Relaxed crystal structures

V4AlC3 (P63/mmc), relaxed in r2SCAN:
{"group": "P6_3/mmc", "cell": {"a": 2.907, "c": 22.715}, "sites": [["V", "4e", 0, 0, 0.1545], ["V", "4f", "1/3", "2/3", 0.0543], ["Al", "2c", "1/3", "2/3", 0.25], ["C", "2a", 0, 0, 0], ["C", "4f", "1/3", "2/3", 0.6078]]}

Nb5Al2C3 (R-3m), relaxed in r2SCAN:
{"group": "R-3m", "cell": {"a": 3.11, "c": 49.724}, "sites": [["Nb", "3a", 0, 0, 0], ["Nb", "6c", 0, 0, 0.1917], ["Nb", "6c", 0, 0, 0.2817], ["Al", "6c", 0, 0, 0.0966], ["C", "3b", 0, 0, 0.5], ["C", "6c", 0, 0, 0.3599]]}

Ti3AlC (Pm-3m), relaxed in r2SCAN:
{"group": "Pm-3m", "cell": {"a": 4.167}, "sites": [["Ti", "3c", 0, 0.5, 0.5], ["Al", "1a", 0, 0, 0], ["C", "1b", 0.5, 0.5, 0.5]]}

Zr3AlC (Pm-3m), relaxed in r2SCAN:
{"group": "Pm-3m", "cell": {"a": 4.518}, "sites": [["Zr", "3c", 0, 0.5, 0.5], ["Al", "1a", 0, 0, 0], ["C", "1b", 0.5, 0.5, 0.5]]}

Nb4AlC2 (Cmcm), relaxed in r2SCAN:
{"group": "Cmcm", "cell": {"a": 3.286, "b": 10.588, "c": 11.298}, "sites": [["Nb", "4a", 0, 0, 0], ["Nb", "4c", 0, 0.4147, 0.25], ["Nb", "8f", 0, 0.2628, 0.6071], ["Al", "4c", 0, 0.1069, 0.25], ["C", "8f", 0, 0.3638, 0.0608]]}

Nb4AlC2 (P63/mmc), relaxed in r2SCAN:
{"group": "P6_3/mmc", "cell": {"a": 3.119, "c": 23.987}, "sites": [["Nb", "4e", 0, 0, 0.1564], ["Nb", "4f", "1/3", "2/3", 0.0534], ["Al", "2c", "1/3", "2/3", 0.25], ["C", "4f", "1/3", "2/3", 0.605]]}

Nb4AlC2 (P63/mmc), relaxed in PBEsol:
{"group": "P6_3/mmc", "cell": {"a": 3.102, "c": 23.703}, "sites": [["Nb", "4f", "1/3", "2/3", 0.6564], ["Nb", "4f", "1/3", "2/3", 0.0524], ["Al", "2c", "1/3", "2/3", 0.25], ["C", "4e", 0, 0, 0.1039]]}
